Relaxed structures: Nb8Pd

In Nb8Pd, every Nb atom was replaced by V, Zr, Mo or Hf. Each began in the structure of Nb8Pd, and the atoms and the lattice relaxed within its symmetry.

Nb8Pd (I4/mmm), relaxed in SG4 (VASP):
{"group": "I4/mmm", "cell": {"a": 9.657, "c": 3.322}, "sites": [["Nb", "8h", 0.1668, 0.1668, 0.5], ["Nb", "8i", 0, 0.3306, 0], ["Pd", "2a", 0, 0, 0]]}

V8Pd (I4/mmm), relaxed in SG4 (VASP):
{"group": "I4/mmm", "cell": {"a": 8.85, "c": 3.025}, "sites": [["Pd", "2a", 0, 0, 0], ["V", "8h", 0.1717, 0.1717, 0.5], ["V", "8i", 0, 0.3335, 0]]}

V8Pd (I4/mmm), relaxed in r2SCAN+SOC (our DFT code):
{"group": "I4/mmm", "cell": {"a": 8.888, "c": 3.047}, "sites": [["Pd", "2a", 0, 0, 0], ["V", "8h", 0.1719, 0.1719, 0.5], ["V", "8i", 0, 0.334, 0]]}

Zr8Pd (I4/mmm), unstable to distortion according to a learned potential, relaxed in SG4 (VASP):
{"group": "I4/mmm", "cell": {"a": 10.794, "c": 3.254}, "sites": [["Pd", "2a", 0, 0, 0], ["Zr", "8h", 0.1598, 0.1598, 0.5], ["Zr", "8i", 0, 0.3316, 0]]}

Zr8Pd (I4/mmm), unstable to distortion according to a learned potential, relaxed in r2SCAN+SOC (our DFT code):
{"group": "I4/mmm", "cell": {"a": 10.902, "c": 3.302}, "sites": [["Pd", "2a", 0, 0, 0], ["Zr", "8h", 0.1597, 0.1597, 0.5], ["Zr", "8i", 0, 0.3321, 0]]}

Mo8Pd (I4/mmm), relaxed in SG4 (VASP):
{"group": "I4/mmm", "cell": {"a": 9.366, "c": 3.154}, "sites": [["Mo", "8h", 0.1713, 0.1713, 0.5], ["Mo", "8i", 0, 0.3318, 0], ["Pd", "2a", 0, 0, 0]]}

Mo8Pd (I4/mmm), relaxed in r2SCAN+SOC (our DFT code):
{"group": "I4/mmm", "cell": {"a": 9.429, "c": 3.17}, "sites": [["Mo", "8h", 0.1719, 0.1719, 0.5], ["Mo", "8i", 0, 0.3321, 0], ["Pd", "2a", 0, 0, 0]]}

Hf8Pd (I4/mmm), relaxed in PBEsol (our DFT code):
{"group": "I4/mmm", "cell": {"a": 9.238, "c": 4.341}, "sites": [["Hf", "8h", 0.1673, 0.1673, 0.5], ["Hf", "8i", 0, 0.3329, 0], ["Pd", "2a", 0, 0, 0]]}

Hf8Pd (I4/mmm), relaxed in SG4 (VASP):
{"group": "I4/mmm", "cell": {"a": 9.244, "c": 4.355}, "sites": [["Hf", "8h", 0.1673, 0.1673, 0.5], ["Hf", "8i", 0, 0.3329, 0], ["Pd", "2a", 0, 0, 0]]}

Hf8Pd (I4/mmm), relaxed in r2SCAN+SOC (our DFT code):
{"group": "I4/mmm", "cell": {"a": 9.304, "c": 4.413}, "sites": [["Hf", "8h", 0.1679, 0.1679, 0.5], ["Hf", "8i", 0, 0.333, 0], ["Pd", "2a", 0, 0, 0]]}

Mo8Pd (I4/mmm), held on the lattice of Nb8Pd, relaxed in r2SCAN (our DFT code):
{"group": "I4/mmm", "cell": {"a": 9.736, "c": 3.356}, "sites": [["Mo", "8h", 0.175, 0.175, 0.5], ["Mo", "8i", 0, 0.3347, 0], ["Pd", "2a", 0, 0, 0]]}

Mo8Pd (I4/mmm), held on the lattice of Nb8Pd, relaxed in PBEsol (our DFT code):
{"group": "I4/mmm", "cell": {"a": 9.661, "c": 3.32}, "sites": [["Mo", "8h", 0.1743, 0.1743, 0.5], ["Mo", "8i", 0, 0.3339, 0], ["Pd", "2a", 0, 0, 0]]}

Mo8Pd (I4/mmm), held on the lattice of Nb8Pd, relaxed in SG4 (VASP):
{"group": "I4/mmm", "cell": {"a": 9.657, "c": 3.322}, "sites": [["Mo", "8h", 0.1739, 0.1739, 0.5], ["Mo", "8i", 0, 0.3336, 0], ["Pd", "2a", 0, 0, 0]]}

Mo8Pd (I4/mmm), held on the lattice of Nb8Pd, relaxed in r2SCAN+SOC (our DFT code):
{"group": "I4/mmm", "cell": {"a": 9.737, "c": 3.355}, "sites": [["Mo", "8h", 0.175, 0.175, 0.5], ["Mo", "8i", 0, 0.3347, 0], ["Pd", "2a", 0, 0, 0]]}
